Relaxed structures from a DFT study of interstitial O at the coincidence interface of RuAl(110) with Si-terminated 3C-SiC(111)

They can include metastable forms and reference structures, such as a clean host or a free molecule. Learned potentials proposed many of the starting structures, and made any amorphous part.

A periodic cell (Al78C80ORu78Si80), relaxed in r2SCAN with the first 66 atoms held:
317
Lattice="-8.9482 8.4365 0 -5.9655 -12.6547 0 -0.5415 -0.1772 22.9711" pbc="T T T"
Si -8.289 -10.577 20.204
Si -5.266 -9.76 20.234
Si -10.53 -8.459 20.198
Si -4.512 -6.818 20.2
Si -12.781 -6.377 20.186
Si -9.772 -5.571 20.23
Si -6.78 -4.674 20.187
Si -14.988 -4.277 20.176
Si -3.815 -3.89 20.176
Si -11.979 -3.455 20.225
Si -9.026 -2.583 20.207
Si -6.049 -1.75 20.206
Si -3.044 -0.958 20.249
Si -11.249 -0.465 20.199
Si -8.294 0.38 20.213
Si -5.274 1.254 20.211
Si -10.504 2.497 20.154
Si -7.533 3.328 20.23
Si -9.776 5.386 20.202
Si -7.515 -7.658 20.253
C -7.003 -9.369 20.807
C -9.242 -7.257 20.842
C -3.278 -5.556 20.793
C -11.516 -5.171 20.834
C -8.513 -4.281 20.769
C -5.529 -3.414 20.829
C -2.553 -2.675 20.818
C -10.742 -2.168 20.755
C -12.961 -0.067 20.777
C -10.011 0.809 20.804
C -7.011 1.589 20.839
C -9.258 3.713 20.79
C -6.299 4.602 20.774
C -8.579 6.693 20.828
C -6.235 -6.356 20.936
C -13.73 -3.068 20.883
C -7.768 -1.312 20.882
C -4.812 -0.457 20.858
C -1.851 0.372 20.894
C -4.04 2.533 20.858
Ru -6.372 -0.106 22.499
Ru -6.388 -4.475 22.636
Ru -15.377 -4.432 22.608
Ru -3.488 -0.151 22.619
Ru -9.481 -8.559 22.699
Ru -6.478 -8.618 22.744
Ru -3.326 -4.41 22.695
Ru -9.369 -4.341 22.678
Ru -9.439 -0.077 22.74
Al -11.008 1.851 22.734
Al -10.937 -6.439 22.801
Ru -12.351 -4.352 22.76
Al -4.968 -2.362 22.795
Al -2.024 -2.256 22.817
Al -10.909 -2.214 22.808
Al -7.884 -2.237 22.832
Al -7.847 1.945 22.787
Ru -6.439 4.141 22.818
Al -7.944 6.161 22.79
Al -7.885 -10.7 22.891
Al -7.975 -6.51 22.857
Al -4.991 -6.472 22.894
Al -13.923 -2.303 22.874
Ru -12.575 -0.149 22.872
Al -4.851 2.02 22.853
Ru -9.382 3.953 22.886
Al -7.375 -4.187 1.826
Al -4.395 -4.207 1.832
Ru -5.884 -2.09 1.833
Al -4.427 0.016 1.848
Ru -5.881 2.123 1.849
Ru -8.905 2.176 1.816
Ru -8.89 6.317 1.832
Ru -5.91 -10.551 1.908
Al -10.325 -8.415 1.903
Al -7.42 -8.413 1.86
Ru -11.864 -6.308 1.893
Ru -8.902 -6.275 1.886
Ru -5.923 -6.307 1.926
Al -13.366 -4.206 1.895
Al -10.408 -4.173 1.907
Ru -11.877 -2.063 1.887
Ru -8.873 -2.09 1.856
Ru -2.939 -2.067 1.859
Al -10.335 0.016 1.902
Al -7.379 0.025 1.856
Al -1.404 -0.003 1.884
Ru -11.873 2.099 1.899
Ru -2.899 2.093 1.903
Al -10.46 4.25 1.948
Al -4.486 -8.425 1.981
Al -7.355 4.243 1.984
Al -7.384 -10.552 4.032
Ru -8.874 -8.434 3.986
Ru -5.938 -8.434 4.018
Al -10.378 -6.313 4
Al -7.408 -6.31 4.007
Al -4.424 -6.323 4.03
Ru -14.858 -4.221 3.989
Ru -11.89 -4.207 3.99
Ru -8.884 -4.196 3.961
Ru -5.902 -4.198 3.952
Ru -2.96 -4.207 3.994
Al -13.375 -2.095 4.028
Al -10.389 -2.087 3.991
Al -7.394 -2.088 3.979
Al -4.409 -2.09 3.997
Al -1.442 -2.103 3.99
Ru -11.875 0.02 4.009
Ru -8.886 0.027 3.971
Ru -5.909 0.01 3.955
Ru -2.921 0.003 3.982
Al -10.386 2.126 3.998
Al -7.419 2.128 3.965
Al -4.413 2.113 3.996
Ru -8.913 4.23 3.99
Ru -5.888 4.227 3.991
Al -7.417 6.329 3.987
Al -10.386 -4.207 6.045
Al -7.401 -4.203 6.047
Al -10.379 -8.433 6.07
Al -7.404 -8.445 6.112
Al -4.439 -8.426 6.106
Ru -11.893 -6.312 6.081
Ru -8.879 -6.319 6.097
Ru -5.927 -6.328 6.14
Al -13.392 -4.207 6.097
Al -4.43 -4.216 6.1
Ru -11.888 -2.088 6.131
Ru -8.909 -2.097 6.086
Ru -5.904 -2.11 6.092
Ru -2.919 -2.108 6.144
Al -10.392 0.016 6.093
Al -7.408 0.006 6.07
Al -4.42 -0.005 6.062
Al -1.436 -0.003 6.106
Ru -11.886 2.128 6.136
Ru -8.917 2.132 6.109
Ru -5.931 2.114 6.065
Ru -2.925 2.09 6.109
Al -10.409 4.225 6.093
Al -7.417 4.226 6.054
Ru -8.913 6.325 6.125
Ru -5.913 -10.543 6.162
Al -10.374 -6.33 8.136
Ru -8.908 -4.221 8.125
Al -7.413 -2.111 8.133
Al -4.467 2.112 8.11
Ru -5.953 4.243 8.147
Al -7.428 -10.563 8.25
Ru -8.908 -8.451 8.173
Ru -5.952 -4.266 8.189
Ru -14.881 -4.236 8.237
Ru -11.86 -4.203 8.157
Ru -2.927 -4.208 8.247
Al -4.421 -2.152 8.228
Al -10.414 -2.071 8.214
Ru -8.91 0.015 8.181
Ru -5.881 -0.016 8.153
Ru -2.953 -0.049 8.228
Ru -11.918 0.056 8.222
Al -7.407 2.112 8.164
Ru -8.9 4.24 8.207
Al -7.407 6.397 8.215
Ru -5.93 -8.405 8.253
Al -7.442 -6.349 8.281
Al -4.444 -6.319 8.278
Al -13.358 -2.092 8.276
Al -1.438 -2.106 8.323
Al -10.397 2.112 8.275
Al -10.449 -8.467 10.113
Al -4.506 -4.249 10.149
Al -7.411 4.529 10.102
Al -7.473 -8.528 10.201
Al -7.543 -4.232 10.18
Al -13.263 -4.137 10.177
Al -10.327 -4.094 10.185
Al -7.315 -0.077 10.167
Al -10.457 0.01 10.21
Al -1.526 0.029 10.247
Al -10.311 4.169 10.187
Al -4.464 -8.467 10.275
Ru -5.976 -2.171 10.274
Ru -8.876 -2.082 10.271
Al -4.468 -0.167 10.276
Ru -5.835 2.007 10.299
Ru -3.051 2.057 10.344
Ru -5.918 -10.578 10.38
Ru -11.789 -6.279 10.357
Ru -9.077 -6.326 10.37
Ru -11.841 -2.084 10.448
Ru -8.861 1.927 10.411
Ru -11.984 2.153 10.592
Ru -6.089 -6.306 10.823
Ru -8.847 6.557 10.768
Ru -2.897 -2.321 10.853
O -7.387 3.196 11.256
Si -10.408 2.394 12.508
Si -8.279 -10.532 12.586
Si -5.355 -9.772 12.586
Si -4.488 -6.823 12.596
Si -12.71 -6.353 12.571
Si -9.731 -5.495 12.587
Si -14.998 -4.179 12.616
Si -3.843 -3.774 12.647
Si -11.987 -3.291 12.621
Si -9.024 -2.526 12.615
Si -6.057 -1.648 12.579
Si -11.317 -0.584 12.636
Si -5.33 1.332 12.614
Si -9.794 5.443 12.647
Si -10.523 -8.431 12.7
Si -7.571 -7.565 12.658
Si -6.771 -4.616 12.673
Si -3.107 -0.769 12.694
Si -8.338 0.48 12.652
Si -7.516 3.345 12.897
C -3.261 -5.498 13.139
C -6.261 -6.34 13.202
C -11.49 -5.045 13.216
C -2.57 -2.516 13.211
C -8.51 6.731 13.172
C -7.063 -9.269 13.284
C -9.279 -7.176 13.325
C -8.505 -4.225 13.286
C -5.541 -3.361 13.294
C -13.74 -2.984 13.316
C -7.777 -1.234 13.273
C -4.828 -0.378 13.29
C -13.035 -0.072 13.273
C -1.812 0.43 13.287
C -10.076 0.745 13.304
C -4.052 2.537 13.323
C -9.289 3.756 13.278
C -6.286 4.637 13.343
C -10.718 -2.165 13.404
C -7.053 1.662 13.396
Si -3.292 -5.534 15.104
Si -11.504 -5.078 15.137
Si -8.53 6.714 15.133
Si -7.052 -9.293 15.171
Si -9.271 -7.191 15.204
Si -6.275 -6.362 15.153
Si -8.521 -4.237 15.17
Si -5.55 -3.386 15.17
Si -13.752 -2.983 15.18
Si -2.587 -2.542 15.156
Si -10.75 -2.148 15.229
Si -7.785 -1.271 15.168
Si -4.815 -0.413 15.175
Si -13.017 -0.054 15.158
Si -1.819 0.413 15.175
Si -10.039 0.781 15.175
Si -7.04 1.648 15.236
Si -4.048 2.518 15.202
Si -9.299 3.755 15.173
Si -6.28 4.624 15.215
C -5.026 -5.1 15.738
C -11.033 4.19 15.747
C -6.54 -10.989 15.799
C -8.768 -8.879 15.833
C -5.791 -8.048 15.792
C -11.008 -6.761 15.808
C -8.004 -5.935 15.789
C -13.255 -4.689 15.768
C -10.253 -3.849 15.824
C -7.274 -2.974 15.796
C -4.301 -2.121 15.783
C -12.502 -1.733 15.815
C -1.32 -1.302 15.76
C -9.507 -0.882 15.83
C -6.532 -0.033 15.841
C -3.547 0.817 15.817
C -11.773 1.223 15.767
C -8.795 2.065 15.802
C -5.788 2.925 15.828
C -8.043 5.024 15.778
Si -6.54 -10.994 17.686
Si -8.77 -8.883 17.715
Si -5.785 -8.061 17.697
Si -11.017 -6.78 17.694
Si -8.013 -5.95 17.693
Si -5.036 -5.113 17.653
Si -13.254 -4.687 17.669
Si -10.261 -3.847 17.708
Si -7.279 -2.986 17.683
Si -4.303 -2.144 17.683
Si -12.498 -1.733 17.696
Si -1.324 -1.316 17.679
Si -9.514 -0.881 17.696
Si -6.536 -0.031 17.715
Si -3.552 0.81 17.704
Si -11.764 1.213 17.664
Si -8.779 2.061 17.686
Si -5.787 2.925 17.703
Si -11.027 4.174 17.659
Si -8.041 5.011 17.682
C -8.27 -10.59 18.324
C -5.28 -9.764 18.321
C -10.508 -8.466 18.307
C -7.504 -7.628 18.342
C -4.544 -6.794 18.3
C -12.769 -6.374 18.296
C -9.756 -5.541 18.329
C -6.761 -4.689 18.29
C -15 -4.262 18.291
C -3.808 -3.843 18.275
C -12.01 -3.439 18.313
C -9 -2.576 18.316
C -6.029 -1.728 18.322
C -3.057 -0.894 18.334
C -11.248 -0.467 18.292
C -8.27 0.374 18.324
C -5.278 1.234 18.329
C -10.519 2.479 18.27
C -7.527 3.314 18.312
C -9.775 5.427 18.29

A periodic cell (Al78C80ORu78Si80), relaxed in r2SCAN with the first 66 atoms held:
317
Lattice="-8.9482 8.4365 0 -5.9655 -12.6547 0 -0.5415 -0.1772 22.9711" pbc="T T T"
Si -8.289 -10.577 20.204
Si -5.266 -9.76 20.234
Si -10.53 -8.459 20.198
Si -4.512 -6.818 20.2
Si -12.781 -6.377 20.186
Si -9.772 -5.571 20.23
Si -6.78 -4.674 20.187
Si -14.988 -4.277 20.176
Si -3.815 -3.89 20.176
Si -11.979 -3.455 20.225
Si -9.026 -2.583 20.207
Si -6.049 -1.75 20.206
Si -3.044 -0.958 20.249
Si -11.249 -0.465 20.199
Si -8.294 0.38 20.213
Si -5.274 1.254 20.211
Si -10.504 2.497 20.154
Si -7.533 3.328 20.23
Si -9.776 5.386 20.202
Si -7.515 -7.658 20.253
C -7.003 -9.369 20.807
C -9.242 -7.257 20.842
C -3.278 -5.556 20.793
C -11.516 -5.171 20.834
C -8.513 -4.281 20.769
C -5.529 -3.414 20.829
C -2.553 -2.675 20.818
C -10.742 -2.168 20.755
C -12.961 -0.067 20.777
C -10.011 0.809 20.804
C -7.011 1.589 20.839
C -9.258 3.713 20.79
C -6.299 4.602 20.774
C -8.579 6.693 20.828
C -6.235 -6.356 20.936
C -13.73 -3.068 20.883
C -7.768 -1.312 20.882
C -4.812 -0.457 20.858
C -1.851 0.372 20.894
C -4.04 2.533 20.858
Ru -6.372 -0.106 22.499
Ru -6.388 -4.475 22.636
Ru -15.377 -4.432 22.608
Ru -3.488 -0.151 22.619
Ru -9.481 -8.559 22.699
Ru -6.478 -8.618 22.744
Ru -3.326 -4.41 22.695
Ru -9.369 -4.341 22.678
Ru -9.439 -0.077 22.74
Al -11.008 1.851 22.734
Al -10.937 -6.439 22.801
Ru -12.351 -4.352 22.76
Al -4.968 -2.362 22.795
Al -2.024 -2.256 22.817
Al -10.909 -2.214 22.808
Al -7.884 -2.237 22.832
Al -7.847 1.945 22.787
Ru -6.439 4.141 22.818
Al -7.944 6.161 22.79
Al -7.885 -10.7 22.891
Al -7.975 -6.51 22.857
Al -4.991 -6.472 22.894
Al -13.923 -2.303 22.874
Ru -12.575 -0.149 22.872
Al -4.851 2.02 22.853
Ru -9.382 3.953 22.886
Al -7.363 -4.177 1.823
Al -4.382 -4.197 1.831
Ru -5.874 -2.077 1.831
Al -4.414 0.027 1.844
Ru -5.873 2.136 1.85
Ru -8.894 2.189 1.818
Ru -8.879 6.328 1.831
Ru -5.897 -10.539 1.906
Al -10.316 -8.403 1.901
Al -7.409 -8.403 1.859
Ru -11.855 -6.296 1.891
Ru -8.892 -6.263 1.882
Ru -5.911 -6.296 1.924
Al -13.352 -4.196 1.895
Al -10.397 -4.163 1.906
Ru -11.866 -2.052 1.883
Ru -8.864 -2.077 1.853
Ru -2.927 -2.055 1.858
Al -10.324 0.027 1.9
Al -7.367 0.035 1.852
Al -1.389 0.008 1.884
Ru -11.858 2.113 1.897
Ru -2.889 2.104 1.9
Al -10.444 4.263 1.948
Al -4.469 -8.412 1.979
Al -7.344 4.256 1.984
Ru -5.877 -4.174 3.949
Ru -5.884 0.038 3.948
Al -7.357 -10.528 4.019
Ru -8.855 -8.412 3.979
Ru -5.908 -8.409 4.009
Al -10.365 -6.289 3.994
Al -7.389 -6.287 3.996
Al -4.384 -6.296 4.018
Ru -14.831 -4.2 3.988
Ru -11.867 -4.185 3.991
Ru -8.863 -4.169 3.956
Ru -2.927 -4.181 3.993
Al -13.343 -2.071 4.023
Al -10.369 -2.064 3.982
Al -7.372 -2.062 3.968
Al -4.383 -2.067 3.991
Al -1.41 -2.079 3.989
Ru -11.846 0.045 4.006
Ru -2.896 0.026 3.979
Ru -8.862 0.053 3.966
Al -4.394 2.138 3.993
Al -10.355 2.151 4.008
Al -7.4 2.151 3.972
Ru -5.869 4.248 3.991
Ru -8.886 4.252 3.996
Al -7.394 6.35 3.984
Al -10.349 -4.175 6.043
Al -7.376 -4.166 6.033
Ru -5.87 -10.519 6.14
Al -10.354 -8.401 6.069
Al -7.366 -8.408 6.087
Al -4.386 -8.395 6.095
Ru -11.874 -6.279 6.087
Ru -8.855 -6.288 6.071
Ru -5.872 -6.289 6.102
Al -13.353 -4.174 6.103
Al -4.381 -4.17 6.089
Ru -11.84 -2.057 6.134
Ru -8.882 -2.052 6.076
Ru -5.873 -2.064 6.073
Ru -2.87 -2.074 6.134
Al -7.375 0.048 6.065
Al -4.379 0.03 6.058
Al -1.397 0.027 6.103
Al -10.356 0.06 6.091
Ru -5.904 2.147 6.072
Ru -2.886 2.124 6.089
Ru -11.842 2.17 6.144
Ru -8.87 2.168 6.139
Al -10.359 4.258 6.106
Al -7.376 4.256 6.069
Ru -8.864 6.353 6.136
Al -10.341 -6.291 8.108
Ru -8.874 -4.16 8.123
Ru -5.9 -4.177 8.137
Al -7.39 -2.048 8.108
Ru -5.844 0.03 8.141
Al -4.41 2.15 8.076
Al -7.374 -10.57 8.212
Ru -8.85 -8.415 8.155
Ru -5.876 -8.392 8.2
Al -7.373 -6.296 8.165
Ru -14.828 -4.22 8.237
Ru -11.813 -4.163 8.157
Ru -2.865 -4.159 8.245
Al -4.371 -2.101 8.196
Al -10.353 -2.009 8.236
Ru -2.905 -0.013 8.229
Ru -11.849 0.111 8.222
Ru -8.854 0.087 8.185
Al -7.338 2.163 8.242
Ru -8.831 4.293 8.233
Ru -5.895 4.284 8.166
Al -4.412 -6.267 8.267
Al -13.299 -2.057 8.258
Al -1.39 -2.075 8.333
Al -10.334 2.18 8.315
Al -7.357 6.398 8.284
Al -7.389 -8.711 10.116
Al -10.35 -8.345 10.115
Al -4.474 -4.138 10.12
Al -4.424 -8.404 10.244
Al -13.204 -4.116 10.173
Al -7.447 -4.112 10.151
Al -10.28 -3.991 10.194
Ru -5.956 -2.066 10.234
Al -10.377 0.117 10.224
Al -7.246 0.099 10.178
Al -10.227 4.223 10.219
Al -7.31 4.3 10.215
Ru -9.005 -6.162 10.261
Ru -8.786 -1.988 10.309
Al -4.412 -0.143 10.271
Al -1.469 0.053 10.253
Ru -5.659 2.12 10.324
Ru -3.046 2.072 10.347
Ru -5.834 -10.567 10.362
Ru -11.743 -6.241 10.359
Ru -5.945 -6.175 10.441
Ru -11.8 -2.012 10.441
Ru -8.73 2.107 10.521
Ru -11.911 2.257 10.576
Ru -8.793 6.554 10.777
Ru -2.872 -2.293 10.855
O -7.565 -7.386 11.266
Si -12.741 -6.399 12.547
Si -10.449 2.406 12.522
Si -8.32 -10.552 12.621
Si -5.386 -9.771 12.59
Si -4.649 -6.785 12.587
Si -9.755 -5.554 12.561
Si -15.016 -4.202 12.625
Si -12.008 -3.305 12.611
Si -9.051 -2.559 12.625
Si -6.086 -1.682 12.573
Si -11.348 -0.578 12.626
Si -8.349 0.466 12.647
Si -5.362 1.309 12.634
Si -7.634 3.234 12.607
Si -10.568 -8.534 12.698
Si -6.763 -4.718 12.665
Si -3.866 -3.788 12.65
Si -3.131 -0.786 12.711
Si -9.819 5.429 12.661
Si -7.591 -7.611 12.919
C -3.332 -5.524 13.124
C -11.517 -5.079 13.183
C -2.596 -2.531 13.213
C -13.076 -0.053 13.247
C -6.359 4.559 13.245
C -8.531 6.708 13.169
C -7.085 -9.317 13.347
C -9.341 -7.234 13.348
C -8.525 -4.269 13.259
C -5.571 -3.397 13.284
C -13.761 -2.995 13.305
C -7.808 -1.264 13.264
C -4.856 -0.408 13.29
C -1.831 0.409 13.294
C -10.097 0.741 13.29
C -9.343 3.749 13.288
C -6.325 -6.378 13.41
C -10.748 -2.173 13.393
C -7.075 1.637 13.377
C -4.077 2.479 13.377
Si -3.328 -5.546 15.105
Si -11.529 -5.103 15.119
Si -13.048 -0.054 15.149
Si -8.548 6.696 15.131
Si -7.066 -9.328 15.221
Si -9.325 -7.217 15.224
Si -8.544 -4.265 15.16
Si -5.572 -3.408 15.167
Si -13.77 -2.995 15.176
Si -2.607 -2.559 15.162
Si -10.776 -2.161 15.222
Si -7.81 -1.289 15.163
Si -4.838 -0.432 15.178
Si -1.837 0.394 15.185
Si -10.061 0.772 15.166
Si -7.065 1.646 15.216
Si -4.072 2.49 15.231
Si -9.32 3.743 15.161
Si -6.333 4.58 15.151
Si -6.309 -6.372 15.255
C -11.058 4.174 15.747
C -6.553 -11.02 15.82
C -5.809 -8.075 15.841
C -11.063 -6.793 15.788
C -8.058 -5.953 15.831
C -5.044 -5.103 15.784
C -13.273 -4.703 15.759
C -10.279 -3.867 15.808
C -7.298 -2.993 15.788
C -4.323 -2.138 15.783
C -12.525 -1.738 15.804
C -1.336 -1.321 15.762
C -9.53 -0.894 15.823
C -6.558 -0.044 15.831
C -3.565 0.791 15.832
C -11.795 1.213 15.763
C -8.817 2.055 15.795
C -5.816 2.911 15.825
C -8.066 5.007 15.768
C -8.792 -8.901 15.855
Si -6.549 -11.011 17.699
Si -8.785 -8.892 17.727
Si -5.794 -8.077 17.721
Si -11.046 -6.796 17.683
Si -8.044 -5.957 17.712
Si -5.044 -5.113 17.672
Si -13.265 -4.696 17.665
Si -10.277 -3.859 17.7
Si -7.294 -2.997 17.679
Si -4.316 -2.154 17.684
Si -12.511 -1.739 17.691
Si -1.334 -1.329 17.681
Si -9.528 -0.889 17.692
Si -6.551 -0.039 17.707
Si -3.564 0.796 17.712
Si -11.777 1.207 17.662
Si -8.793 2.052 17.679
Si -5.806 2.918 17.697
Si -11.041 4.164 17.658
Si -8.053 4.999 17.674
C -8.28 -10.601 18.33
C -5.288 -9.779 18.334
C -10.525 -8.475 18.308
C -4.553 -6.8 18.31
C -12.787 -6.383 18.296
C -9.784 -5.552 18.333
C -6.777 -4.696 18.298
C -15.009 -4.275 18.296
C -3.815 -3.846 18.287
C -12.021 -3.445 18.309
C -9.014 -2.585 18.312
C -6.042 -1.735 18.32
C -3.067 -0.904 18.338
C -11.26 -0.474 18.29
C -8.282 0.367 18.322
C -5.291 1.227 18.328
C -10.53 2.471 18.27
C -7.541 3.306 18.312
C -9.785 5.416 18.288
C -7.517 -7.635 18.354
